Relaxed surfaces of ScTiO3 (Pnma)

Miller indices refer to the conventional cell with roughly a = 5.5 Å, b = 7.6 Å, c = 5.1 Å. A slab's termination, or an adsorbate's site, needn't be the most stable one. Unless it was free, the lattice is the bulk crystal's, which may come from another functional.

A (010) slab (24 O, 8 Sc and 8 Ti atoms, net moment 8 μB), relaxed in r2SCAN with the first 14 atoms held:
40
Lattice="5.1006 0 0 0 5.4795 0 0 0 28.511" pbc="T T F"
O 3.482 1.018 12.529
O 4.168 3.758 12.529
Ti 0 0 13.057
Ti 2.55 2.74 13.057
O 0.932 1.722 13.585
O 1.618 4.461 13.585
Sc 2.411 0.415 14.926
O 3.312 2.385 14.926
Sc 0.139 3.155 14.926
O 4.339 5.125 14.926
O 0.932 1.722 16.267
O 1.618 4.461 16.267
Ti 0 0 16.795
Ti 2.55 2.74 16.795
O 3.232 2.237 7.366
O 4.419 4.977 7.366
Sc 2.704 0.353 7.782
Sc 4.947 3.093 7.782
O 0.941 1.517 8.585
O 1.609 4.257 8.585
Ti 2.496 2.653 9.272
Ti 0.055 5.393 9.272
O 3.381 0.834 9.758
O 4.27 3.574 9.758
O 0.752 0.347 11.172
O 1.799 3.087 11.172
Sc 5.001 2.301 11.289
Sc 2.649 5.04 11.289
O 3.489 1.026 17.336
O 4.162 3.766 17.336
O 0.761 0.356 18.639
O 1.789 3.096 18.639
Sc 4.916 2.377 18.795
Sc 2.735 5.117 18.795
O 3.564 1.174 20.014
O 4.087 3.914 20.014
Ti 2.369 2.737 20.462
Ti 0.182 5.476 20.462
O 0.866 1.749 20.855
O 1.684 4.489 20.855

A (021) slab (48 O, 16 Sc and 16 Ti atoms, net moment 16 μB), relaxed in r2SCAN:
80
Lattice="5.4795 0 0 0 12.6473 0 0 0 27.5673" pbc="T T F"
O 5.38 2.607 7.637
O 1.252 11.935 7.883
O 4.164 11.69 8.068
Sc 5.419 0.757 8.341
O 1.563 9.292 8.384
Ti 0.104 10.546 8.519
Ti 0.094 4.01 8.741
Sc 0.512 7.485 8.787
O 2.371 6.723 8.966
O 4.511 8.945 9.003
Sc 2.625 11.887 9.396
O 5.042 5.875 9.582
O 1.408 0.995 9.845
O 1.598 3.81 9.816
Ti 2.75 8.553 9.764
O 4.063 0.738 10.008
O 4.255 3.515 10.09
Sc 3.07 5.397 10.264
O 0.382 11.113 10.285
Ti 2.818 2.223 10.375
O 0.962 8.101 10.821
O 3.076 10.362 10.818
O 3.659 7.578 11.307
Ti 0.05 0.344 11.369
Sc 4.991 9.572 11.392
Ti 5.41 6.521 11.561
Sc 0.349 3.582 11.732
O 1.666 5.532 11.821
O 2.317 2.798 12.187
O 4.4 4.988 12.292
O 1.611 12.549 12.477
O 5.05 1.974 12.675
Ti 2.667 10.879 12.776
O 4.313 12.077 12.76
Sc 2.264 7.775 12.891
O 0.965 9.794 12.935
Ti 2.686 4.529 13.221
Sc 3.12 1.188 13.309
O 0.284 7.124 13.434
O 3.687 9.291 13.407
O 3.024 6.286 14.133
O 0.948 4.118 14.16
Ti 5.426 8.88 14.346
Sc 0.38 12.221 14.259
O 3.705 3.616 14.632
Sc 5.004 5.635 14.676
O 1.573 1.333 14.807
Ti 5.407 2.531 14.791
O 2.31 11.435 14.893
O 4.35 0.86 15.09
O 1.66 8.422 15.276
O 5.056 10.612 15.38
O 4.406 7.877 15.747
Sc 3.089 9.827 15.836
Ti 2.67 6.889 16.006
Ti 2.789 0.418 16.198
Sc 2.252 3.838 16.176
O 0.919 5.832 16.26
O 0.336 3.048 16.75
O 3.701 5.309 16.746
Ti 0.078 11.187 17.192
O 3.121 2.296 17.282
Sc 0.331 8.013 17.304
O 1.515 9.895 17.478
O 1.323 0.024 17.56
O 4.147 12.415 17.722
Ti 0.01 4.857 17.804
O 4.338 9.6 17.751
O 2.303 7.534 17.985
Sc 5.365 1.522 18.171
O 1.771 4.464 18.564
O 5.11 6.687 18.601
Sc 3.252 5.924 18.78
Ti 2.834 9.399 18.827
Ti 2.844 2.864 19.048
Sc 2.679 0.005 19.226
O 4.303 4.118 19.184
O 1.425 1.719 19.499
O 3.992 1.474 19.684
O 2.64 10.803 19.93

A (121) slab (48 O, 16 Sc and 16 Ti atoms, net moment 16 μB), relaxed in r2SCAN with the first 32 atoms held:
80
Lattice="7.4861 0 0 -0.5355 10.5662 0 0 0 25.0196" pbc="T T F"
O 5.859 2.624 10.469
Sc 5.807 0.281 10.917
Sc 1.875 0.138 11.061
Ti 0.268 2.651 11.189
Ti 4.011 2.651 11.189
O 5.638 7.214 11.163
Ti 0 7.934 11.189
Ti 3.743 7.934 11.189
O 1.848 8.655 11.215
Sc 6.147 5.165 11.317
Sc 2.215 5.021 11.461
O 2.163 2.678 11.909
O 4.27 4.538 11.944
O 7.397 0.95 12.145
O 0.625 6.249 12.129
O 4.522 9.48 12.287
O 6.975 3.75 12.733
O 4.636 1.714 12.875
O 3.386 6.981 12.891
O -0.259 8.692 13.075
O 1.848 10.552 13.11
Sc 1.796 8.209 13.558
Sc 5.35 8.065 13.702
Ti 0.536 0.013 13.831
Ti 4.279 0.013 13.831
O 2.163 4.575 13.805
Ti 0.268 5.296 13.831
Ti 4.011 5.296 13.831
O 5.859 6.016 13.857
Sc 2.672 2.526 13.959
Sc 6.225 2.382 14.103
O 6.174 0.04 14.551
O 6.459 9.016 7.531
O 3.629 1.88 7.66
O 7.229 3.423 7.801
O 1.965 4.885 7.763
O 3.859 7.055 7.775
Sc 1.91 2.836 8.293
Ti -0.436 10.448 8.434
Ti 3.883 0.219 8.54
Sc 5.409 2.876 8.491
Ti 0.114 5.149 8.523
Ti 3.614 5.359 8.514
O 1.702 9.835 8.494
O 5.883 0.776 8.673
Sc 5.632 7.712 8.719
Sc 2.219 7.915 8.85
O 5.604 5.265 9.139
O 0.291 7.085 9.138
O 4.138 8.966 9.546
O 3.324 3.647 9.607
O 1.061 1.574 9.655
O 2.975 6.381 10.146
O 0.539 4.414 10.291
O 6.988 9.684 10.26
O 3.764 0.774 10.46
O 0.782 1.889 14.56
O 3.472 8.816 14.728
O 4.509 3.546 14.76
O 1.036 6.849 14.874
O 3.485 1.09 15.365
O 0.687 9.583 15.413
O -0.127 4.264 15.474
O 3.72 6.145 15.881
O 5.893 7.965 15.881
Sc 1.792 5.315 16.169
O 6.15 1.888 16.347
Sc 5.865 5.518 16.301
Ti 0.664 2.445 16.48
O 2.309 3.394 16.526
Ti 0.397 7.87 16.506
Ti 3.897 8.081 16.496
Sc 6.088 10.354 16.528
Ti 4.447 2.781 16.585
Sc 2.101 10.394 16.726
O 0.152 6.175 17.244
O 4.268 9.806 17.218
O 2.046 8.345 17.256
O 0.917 0.784 17.359
O 5.037 4.214 17.489

A (012) slab (60 O, 20 Sc and 20 Ti atoms, net moment 16 μB), relaxed in r2SCAN:
100
Lattice="5.4795 0 0 0 15.7979 0 0 0 27.1852" pbc="T T F"
O 3.923 2.168 7.511
O 2.533 8.11 7.936
Sc 3.226 0.294 8.136
O 0.881 3.998 8.115
O 3.144 11.795 8.106
O 1.702 14.664 8.101
Ti 2.507 9.865 8.255
Ti 0.033 2.342 8.539
O 3.658 5.302 8.51
Sc 2.81 3.542 8.61
O 4.263 14.34 8.655
O 1.698 1.442 8.937
Ti 2.632 13.406 9.088
O 0.895 10.162 9.175
Sc 4.849 11.565 9.251
Ti 5.409 5.157 9.355
Sc 2.967 6.974 9.45
O 5.038 7.235 9.552
O 4.569 0.985 9.719
O 3.74 9.878 9.838
Sc 0.335 15.06 9.758
O 0.925 12.779 9.978
O 1.642 5.571 10.435
Ti 5.459 8.815 10.43
O 3.035 3.078 10.617
O 2.324 14.96 10.633
O 3.644 12.47 10.718
Ti 2.698 1.138 10.759
Sc 2.28 10.858 11.132
O 4.614 5.091 11.163
O 1.751 8.165 11.15
Sc 5.043 2.862 11.522
O 0.28 10.558 11.733
O 5.082 14.596 11.699
O 1.072 1.347 11.825
Ti 2.752 4.626 11.821
Ti 5.468 12.608 11.792
O 4.639 8.047 12.086
Sc 0.421 6.374 12.193
O 3.76 1.067 12.42
Sc 3.065 14.202 12.369
O 1.073 3.833 12.625
O 1.755 12.596 12.671
Ti 2.786 8.094 12.811
O 3.077 10.142 12.819
Ti 5.474 0.247 13.036
O 2.42 6.136 13.067
O 3.83 3.62 13.218
Sc 5.085 9.727 13.547
O 4.409 12.605 13.477
Sc 2.346 2.198 13.638
O 1.67 15.118 13.708
O 1.091 8.305 13.967
O 5.16 5.789 14.118
Ti 2.734 11.678 14.149
O 0.337 1.783 14.366
Ti 0.046 3.831 14.374
O 4.495 15.127 14.514
O 3.813 8.092 14.56
O 1.02 10.858 14.765
Sc 0.325 13.521 14.817
Sc 3.161 5.551 14.992
O 1.9 3.878 15.1
Ti 0.012 7.299 15.365
O 3.811 10.578 15.36
Ti 2.728 15.115 15.393
O 3.02 1.367 15.452
O 2.342 13.127 15.486
Sc 2.304 9.062 15.663
O 4.491 3.76 16.035
O 1.874 6.834 16.022
Sc 5.02 1.067 16.054
Ti 5.438 10.787 16.427
O 0.904 15.253 16.468
O 0.295 8.847 16.568
O 5.064 12.763 16.552
O 4.382 6.354 16.75
Ti 2.719 3.11 16.755
O 3.665 14.943 17.207
O 1.001 2.047 17.347
Sc 3.075 12.663 17.428
O 1.829 10.94 17.466
O 2.298 4.69 17.633
Sc 0.227 4.951 17.735
Ti 2.669 6.768 17.83
Sc 2.109 0.36 17.934
O 3.635 1.763 18.01
Ti 5.371 14.317 18.097
O 4.438 10.483 18.248
O 1.523 13.383 18.53
Sc 0.07 8.383 18.575
Ti 2.773 9.583 18.646
O 0.918 6.623 18.675
Ti 5.247 2.06 18.931
Sc 0.486 11.631 19.05
O 0.404 0.13 19.079
O 3.62 7.927 19.07
O 4.441 13.059 19.084
O 5.273 3.815 19.249
O 1.183 9.757 19.674

A (100) slab (24 O, 8 Sc and 8 Ti atoms, net moment 8 μB), relaxed in r2SCAN:
40
Lattice="5.1006 0 0 0 7.4759 0 0 0 25.1555" pbc="T T F"
O 1.801 3.955 7.66
O 1.801 7.259 7.66
O 4.439 5.607 8.042
Sc 2.548 1.869 8.282
Ti 0.127 3.855 8.445
Ti 0.127 7.359 8.445
Sc 2.547 5.607 8.703
O 0.634 1.869 8.8
O 3.538 0.544 9.542
O 3.538 3.194 9.542
O 0.828 4.218 10.234
O 0.828 6.996 10.234
Sc 4.873 1.869 10.765
O 3.256 5.607 10.786
Ti 2.502 3.759 11.2
Ti 2.502 7.455 11.2
O 1.752 1.869 11.526
Sc 0.095 5.607 11.648
O 4.089 0.53 12.26
O 4.089 3.208 12.26
O 1.539 4.268 12.895
O 1.539 6.946 12.895
Sc 2.645 1.869 13.507
O 4.302 5.607 13.63
Ti 5.053 0.021 13.955
Ti 5.053 3.717 13.955
O 0.705 1.869 14.37
Sc 2.323 5.607 14.391
O 3.378 0.48 14.922
O 3.378 3.258 14.922
O 0.988 4.282 15.614
O 0.988 6.932 15.614
O 3.184 5.607 16.355
Sc 5.097 1.869 16.452
Ti 2.678 0.117 16.71
Ti 2.678 3.621 16.71
Sc 5.098 5.607 16.874
O 1.889 1.869 17.114
O 4.351 0.217 17.496
O 4.351 3.521 17.496

A (110) slab (36 O, 12 Sc and 12 Ti atoms, net moment 8 μB), relaxed in r2SCAN with the first 22 atoms held:
60
Lattice="5.1006 0 0 0 9.269 0 0 0 28.1585" pbc="T T F"
Ti 0 3.239 11.87
Ti 2.55 7.874 11.87
O 3.482 4.267 12.378
Sc 4.962 6.121 12.64
O 4.339 1.522 12.688
O 1.618 0.049 12.946
O 4.168 8.05 13.003
Sc 2.411 1.977 13.309
O 1.789 6.576 13.261
O 0.932 3.831 13.57
Ti 0 0.224 14.079
Ti 2.55 4.859 14.079
O 4.168 5.887 14.588
Sc 2.689 7.741 14.849
O 3.312 3.142 14.898
O 3.482 0.4 15.213
O 0.932 1.668 15.156
Sc 0.139 3.597 15.519
O 0.762 8.196 15.47
O 1.618 5.451 15.78
Ti 2.55 1.844 16.289
Ti 0 6.479 16.289
O 4.151 1.535 7.825
Ti 0.215 0.098 8.04
O 2.054 0.004 8.053
O 4.612 7.646 8.361
Sc 5.078 3.122 8.558
O 1.923 3.16 8.791
O 4.249 4.908 8.762
O 1.791 5.96 8.805
Sc 2.75 7.675 9.121
Ti 2.6 1.472 9.341
Ti 0.167 6.201 9.558
O 4.058 2.692 10.245
Sc 2.718 4.507 10.229
O 3.275 9.234 10.479
O 0.962 7.746 10.715
O 3.608 6.487 10.798
O 0.78 4.94 11.026
Sc 0.154 0.417 11.139
O 1.534 2.111 11.303
O 3.412 7.377 16.82
Sc 4.999 0.042 17.163
O 4.489 4.757 17.151
O 1.627 3.327 17.252
O 4.209 1.92 17.435
Sc 2.598 5.248 17.548
O 1.803 0.511 17.764
O 0.839 7.073 17.972
Ti 0.346 3.711 18.742
Ti 2.379 8.037 18.718
Sc 2.974 1.668 19.145
O 4.039 8.985 19.06
O 3.126 6.217 19.385
O 3.808 3.438 19.671
Sc 5.012 7.051 19.798
O 1.475 2.704 20.035
O 1.477 8.263 20.213
Ti 2.278 4.465 20.268
O 0.593 5.265 20.284

A (001) slab (36 O, 12 Sc and 12 Ti atoms, net moment 12 μB), relaxed in r2SCAN:
60
Lattice="5.4795 0 0 0 7.4759 0 0 0 29.5159" pbc="T T F"
O 4.661 0.297 7.65
O 4.661 3.441 7.65
O 3.235 5.607 8.049
Sc 5.402 5.607 8.171
Sc 0.295 1.869 8.284
Ti 2.971 3.75 8.387
Ti 2.971 7.463 8.387
O 2.356 1.869 8.886
O 1.066 4.306 9.384
O 1.066 6.908 9.384
O 5.114 1.869 10.206
O 3.568 4.016 10.237
O 3.568 7.198 10.237
Sc 2.266 5.607 10.748
Sc 3.046 1.869 10.949
Ti 5.41 3.762 10.93
Ti 5.41 7.452 10.93
O 0.296 5.607 11.691
O 1.602 0.565 11.918
O 1.602 3.173 11.918
O 4.444 0.507 12.593
O 4.444 3.231 12.593
O 3.028 5.607 12.725
Sc 0.375 1.869 13.339
Ti 2.704 0.003 13.468
Ti 2.704 3.735 13.468
Sc 5.022 5.607 13.637
O 2.368 1.869 14.229
O 1.001 4.278 14.442
O 1.001 6.936 14.442
O 3.741 4.278 15.074
O 3.741 6.936 15.074
O 5.108 1.869 15.286
Sc 2.282 5.607 15.879
Ti 5.444 0.003 16.048
Ti 5.444 3.735 16.048
Sc 3.115 1.869 16.177
O 0.288 5.607 16.791
O 1.704 0.507 16.923
O 1.704 3.231 16.923
O 4.342 0.565 17.598
O 4.342 3.173 17.598
O 3.036 5.607 17.824
Sc 0.306 1.869 18.567
Ti 2.671 3.762 18.586
Ti 2.671 7.452 18.586
Sc 5.005 5.607 18.768
O 2.374 1.869 19.31
O 0.828 4.016 19.279
O 0.828 7.198 19.279
O 3.806 4.306 20.132
O 3.806 6.908 20.132
O 5.096 1.869 20.63
Ti 0.231 3.75 21.129
Ti 0.231 7.463 21.129
Sc 3.035 1.869 21.232
Sc 2.662 5.607 21.344
O 0.495 5.607 21.467
O 1.921 0.297 21.866
O 1.921 3.441 21.866

A (210) slab (60 O, 20 Sc and 20 Ti atoms, net moment 16 μB), relaxed in r2SCAN:
100
Lattice="5.1006 0 0 0 15.9243 0 0 0 27.7623" pbc="T T F"
O 3.015 12.3 7.781
O 0.805 0.439 7.962
Ti 4.816 12.566 8.027
Sc 0.042 2.407 8.075
O 1.765 8.462 8.239
Sc 2.481 10.415 8.248
O 1.938 2.685 8.43
O 0.466 10.867 8.387
Ti 2.47 0.78 8.731
O 4.329 4.183 8.701
Ti 0.041 8.834 8.878
O 4.451 7.075 9.028
O 0.845 13.659 9.028
O 3.336 15.007 8.956
O 1.778 5.5 9.105
O 4.182 1.663 9.641
Sc 2.571 7.217 9.73
Sc 0.065 15.439 9.697
Ti 0.076 5.405 9.758
O 3.562 9.824 9.774
Ti 2.67 13.28 9.786
Sc 2.68 3.713 10.029
O 1.65 0.866 10.542
Sc 4.998 11.317 10.589
O 0.769 9.183 10.718
O 0.768 3.777 10.921
O 1.9 11.637 10.91
O 3.572 5.397 11.068
O 4.139 13.159 11.198
Ti 0.057 1.911 11.378
O 0.872 6.485 11.456
Ti 2.489 9.814 11.514
O 1.788 14.247 11.583
O 4.428 15.882 11.647
O 3.246 8.002 11.651
O 3.527 2.911 12.009
O 4.039 10.765 12.348
Sc 2.488 0.12 12.355
Ti 2.512 6.341 12.544
Sc 0.093 8.163 12.461
Ti 0.081 14.244 12.546
Sc 4.919 4.602 12.639
Sc 2.738 12.557 12.796
O 1.007 1.799 13.031
O 1.537 9.81 13.23
O 1.764 4.705 13.449
O 0.785 12.586 13.583
Ti 2.567 2.853 13.712
O 4.153 6.303 13.681
O 3.586 14.244 13.737
O 1.036 15.299 14.025
O 1.602 7.316 14.082
Ti 0.016 10.766 14.05
O 3.335 1.033 14.179
O 4.314 8.913 14.313
O 4.088 3.809 14.533
O 3.557 11.82 14.731
Sc 0.187 1.062 14.967
Sc 2.368 9.017 15.124
Ti 5.062 7.277 15.219
Ti 2.632 15.299 15.216
Sc 2.643 5.456 15.301
O 1.488 2.854 15.415
Sc 5.038 13.498 15.407
O 0.977 10.708 15.753
O 0.695 5.616 16.111
O 1.877 13.661 16.115
Ti 5.039 3.805 16.248
O 4.338 15.296 16.179
O 3.422 7.134 16.306
Ti 2.608 11.707 16.384
O 1.589 0.46 16.564
O 1.022 8.221 16.695
O 3.318 9.842 16.841
O 4.451 1.982 16.852
O 3.32 4.435 17.044
Sc 2.448 2.301 17.173
O 4.2 12.753 17.22
Sc 0.13 9.906 17.733
Ti 0.119 0.338 17.977
O 1.011 3.795 17.988
Sc 0.02 6.402 18.033
Ti 2.626 8.214 18.004
O 1.631 11.956 18.121
Sc 2.615 14.104 18.066
O 1.901 6.544 18.735
O 4.329 8.119 18.657
O 3.395 15.884 18.734
O 0.785 14.536 18.806
Ti 2.592 4.784 18.884
Ti 5.021 12.838 19.031
O 1.779 9.435 19.061
O 4.489 10.933 19.332
O 3.016 2.752 19.375
Sc 5.031 3.204 19.514
O 4.315 5.157 19.523
Ti 2.266 1.053 19.735
Sc 2.592 11.212 19.688
O 3.355 13.18 19.801
O 0.465 1.319 19.981

A (120) slab (48 O, 16 Sc and 16 Ti atoms, net moment 12 μB), relaxed in r2SCAN:
80
Lattice="5.1006 0 0 0 13.2661 0 0 0 26.7755" pbc="T T F"
O 3.493 12.046 7.474
O 3.642 8.55 7.759
O 4.193 3.103 7.857
O 1.704 5.793 7.889
Sc 2.644 10.302 7.862
Ti 2.662 0.369 8.09
O 0.711 10.377 8.188
O 1.627 1.944 8.334
Sc 2.456 3.921 8.352
Ti 2.963 6.997 8.641
O 4.139 0.686 9.274
Ti 5.067 2.471 9.287
Ti 4.953 8.964 9.254
Sc 4.946 11.972 9.326
O 3.626 5.349 9.443
O 1.521 7.946 9.501
Sc 0.415 6.078 9.693
O 3.529 10.329 9.669
O 1.779 12.68 9.651
O 1.01 4.064 9.959
O 3.532 2.959 10.605
O 4.106 7.699 10.691
O 0.911 10.165 10.945
Sc 2.66 1.037 10.954
Ti 2.576 4.678 11.093
Ti 2.516 11.338 11.096
O 0.751 1.672 11.23
O 4.223 12.306 11.314
Sc 2.247 8.367 11.454
O 1.505 6.354 11.611
O 4.076 5.18 12.262
Sc 4.965 3.235 12.352
O 1.716 12.6 12.407
Ti 4.934 6.946 12.533
O 3.183 9.947 12.469
Ti 0.04 0.296 12.595
O 3.541 1.458 12.788
O 1.792 3.885 12.803
Sc 5.082 10.617 12.795
O 0.769 8.649 13.188
O 3.32 7.508 13.588
O 0.991 1.433 13.987
Sc 2.532 5.539 13.981
O 4.342 12.272 13.972
Ti 2.59 2.594 14.18
Ti 2.384 9.21 14.243
O 0.633 6.209 14.307
O 4.266 3.557 14.368
Sc 2.414 12.922 14.423
O 1.526 10.976 14.513
O 4.055 9.803 15.165
Sc 4.797 7.79 15.321
O 3.301 1.219 15.546
O 1.672 3.851 15.461
Ti 5.066 4.819 15.68
Ti 0.026 11.479 15.683
Sc 0.109 1.854 15.822
O 3.461 5.992 15.831
O 1.556 8.457 16.084
O 0.982 13.198 16.171
O 3.56 12.093 16.816
O 4.33 3.477 17.125
O 0.979 5.828 17.107
Sc 2.966 10.079 17.083
O 4.072 8.211 17.274
O 1.076 10.808 17.333
Sc 2.395 4.185 17.449
Ti 2.517 0.42 17.489
O 1.588 2.205 17.501
Ti 2.402 7.193 17.522
Ti 0.413 9.16 18.135
O 4.177 0.947 18.441
Sc 5.006 12.236 18.423
O 3.261 5.78 18.587
Ti 0.112 2.522 18.685
Sc 0.093 5.855 18.913
O 4.254 10.364 18.887
O 1.643 13.054 18.918
O 1.092 7.607 19.017
O 0.942 4.111 19.302

A (111) slab (48 O, 16 Sc and 16 Ti atoms, net moment 14 μB), relaxed in r2SCAN with the first 31 atoms held:
80
Lattice="7.4861 0 0 3.4753 8.3563 0 0 0 28.5873" pbc="T T F"
Sc 9.701 7.354 11.743
O 4.636 0.375 11.988
O 3.752 2.991 12.114
Ti 4.011 5.02 12.234
Ti 7.754 5.02 12.234
O 4.27 7.049 12.354
O 7.397 1.31 12.48
Sc 5.807 2.686 12.725
Sc 1.875 2.595 12.907
O 9.649 5.273 12.909
O 6.975 6.551 13.352
O 2.383 0.7 13.701
O 7.397 3.709 13.679
Ti 0.536 0.008 13.904
Ti 4.279 0.008 13.904
O 4.636 4.664 14.13
O 9.649 7.673 14.107
O 5.057 1.821 14.457
O 2.383 3.099 14.899
Sc 2.672 5.777 14.901
Sc 6.225 5.686 15.084
O 4.636 7.063 15.328
O 7.763 1.323 15.454
Ti 4.279 3.352 15.574
Ti 8.022 3.352 15.574
O 8.281 5.381 15.694
O 7.397 7.998 15.821
Sc 2.332 1.018 16.065
Sc 5.885 0.927 16.247
O 6.174 3.605 16.249
O 3.5 4.883 16.692
O 3.848 7.998 7.636
O 9.436 5.623 8.036
Sc 6.344 0.829 8.534
Sc 2.116 0.306 8.644
O 0.884 2.016 8.722
O 4.27 0.291 8.758
O 7.151 4.665 8.786
Ti 3.337 6.583 8.783
Ti 7.771 6.48 8.856
O 3.646 3.088 9.177
Sc 1.725 3.922 9.184
O 5.644 6.805 9.514
Sc 5.333 4.466 9.627
O 10.573 8.219 10.125
O 5.952 2.356 10.256
Ti 4.035 1.734 10.443
O 3.334 5.443 10.384
Ti 7.82 1.69 10.604
O 2.221 0.882 10.726
O 8.026 6.421 10.823
O 8.555 3.489 11.122
Sc 6.145 7.367 11.523
O 5.866 4.748 11.606
O 3.994 1.993 16.975
O 9.869 7.382 17.018
Ti 4.272 6.69 17.199
Ti 8.035 6.741 17.247
O 8.571 3.029 17.503
O 6.182 6.04 17.494
O 1.566 0.13 17.737
Sc 6.788 4.134 18.257
O 6.452 1.362 18.387
Sc 2.66 4.057 18.487
O 8.588 5.445 18.673
Ti 4.479 1.683 18.806
O 7.765 8.098 18.881
O 4.894 3.586 19.112
O 3.938 6.267 19.114
Ti 0.822 1.768 19.155
O 2.668 2.034 19.374
Sc 5.819 7.51 19.428
Sc 9.925 7.69 19.462
O 7.705 3.309 19.992
O 0.711 0.243 20.226
O 6.311 5.759 20.436
Ti 4.534 4.922 20.474
O 2.755 4.444 20.642
Ti 8.403 5.249 20.638
O 9.064 6.883 21.02

A (102) slab (60 O, 20 Sc and 20 Ti atoms, net moment 20 μB), relaxed in r2SCAN with the first 34 atoms held:
100
Lattice="7.4759 0 0 0 12.0879 0 0 0 26.559" pbc="T T F"
O 1.869 4.305 11.283
Sc 1.869 6.471 11.269
O 0.528 8.105 11.383
O 3.21 8.105 11.383
O 1.869 1.388 11.508
Ti 0 4.305 12.123
Ti 3.738 4.305 12.123
Sc 5.607 10.784 12.074
Sc 1.869 9.913 12.173
O 5.607 7.221 12.739
O 4.266 0.504 12.864
O 6.948 0.504 12.864
Sc 5.607 2.138 12.978
O 5.607 4.304 12.964
O 0.528 5.91 13.161
O 3.21 5.91 13.161
Ti 0 7.865 13.279
Ti 3.738 7.865 13.279
O 4.266 9.819 13.398
O 6.948 9.819 13.398
Sc 1.869 1.503 13.581
O 1.869 11.425 13.595
O 0.528 3.137 13.695
O 3.21 3.137 13.695
O 1.869 8.508 13.82
Sc 5.607 5.816 14.386
Ti 0 11.425 14.436
Ti 3.738 11.425 14.436
Sc 1.869 4.946 14.485
O 5.607 2.254 15.051
O 4.266 7.624 15.176
O 6.948 7.624 15.176
Sc 5.607 9.258 15.29
O 5.607 11.424 15.276
Ti 3.611 2.13 7.631
Sc 5.657 8.828 7.744
O 5.389 1.725 7.9
O 7.107 10.318 8.166
O 4.439 10.398 8.27
O 3.102 3.728 8.488
O 5.509 5.019 8.498
Sc 5.892 11.894 8.537
O 0.258 3.76 8.727
Ti 3.683 5.642 8.819
O 4.299 7.617 8.822
O 6.886 7.558 8.821
Ti 0 5.652 8.854
O 0.275 0.801 9.098
O 2.901 1.061 9.056
O 1.831 6.17 9.131
O 1.903 9.325 9.134
Sc 1.691 11.405 9.118
Sc 5.856 3.189 9.322
Ti 3.688 9.26 9.727
Sc 1.677 2.854 9.821
Ti 0.083 9.162 9.776
O 5.583 0.123 10.491
O 5.606 9.276 10.633
O 7.058 5.626 10.7
O 4.043 5.659 10.692
Sc 5.539 7.124 10.661
O 3.161 10.945 10.814
Ti 3.701 0.8 10.95
O 0.48 10.837 10.88
Ti 0.018 0.738 11.007
O 4.374 2.653 11.069
O 7.019 2.687 11.074
O 0.636 0.988 15.49
O 3.281 0.954 15.485
Ti 7.439 2.841 15.609
Ti 3.756 2.903 15.552
O 6.899 4.784 15.745
O 4.218 4.892 15.679
O 1.868 6.453 15.926
Sc 1.801 8.605 15.898
O 0.305 10.07 15.867
O 3.32 10.103 15.859
O 1.845 3.518 16.068
Sc 5.415 0.787 16.738
Ti 7.426 6.469 16.832
Ti 3.821 6.567 16.783
Sc 2.118 0.452 17.237
Sc 5.429 4.324 17.441
O 5.641 6.404 17.425
O 5.569 9.559 17.428
O 6.639 2.58 17.503
O 4.013 2.84 17.461
O 0.561 8.112 17.737
O 3.148 8.172 17.738
Ti 3.738 10.077 17.705
Ti 7.421 10.087 17.74
O 3.996 11.969 17.832
Sc 2.154 3.835 18.022
O 1.771 10.71 18.061
O 6.84 12.001 18.071
O 0.701 5.331 18.289
O 3.369 5.411 18.393
O 1.651 1.916 18.659
Sc 1.919 6.901 18.815
Ti 7.348 1.512 18.928
